Relaxed structures: Im-3m Cs(111) on P63/mmc MoS2(0001)

1 cell of Cs(111) on 7 of MoS2(0001), with [1-10] along [5-4-10]; the film is strained by −3.6% and −3.6% in the plane and +4.0% along its normal. The learned potential PET-MAD placed the film on the substrate, for up to three pairs of terminations. DFT then relaxed up to 6 Å on each side of the interface, with the rest of the substrate held and the rest of the film rigid, and the same atoms of each slab alone.

The strained slab of Im-3m Cs(111) alone (Cs7), relaxed in r2SCAN+rVV10:
7
Lattice="-1.5874 8.2483 0 -6.3495 -5.4989 0 0 0 24" pbc="T T F"
Cs -7.547 1.056 6.56
Cs -4.384 -2.619 8.289
Cs -2.799 1.958 10.113
Cs -7.573 1.026 11.948
Cs -4.389 -2.633 13.85
Cs -2.808 1.945 15.639
Cs -7.566 1.042 17.44
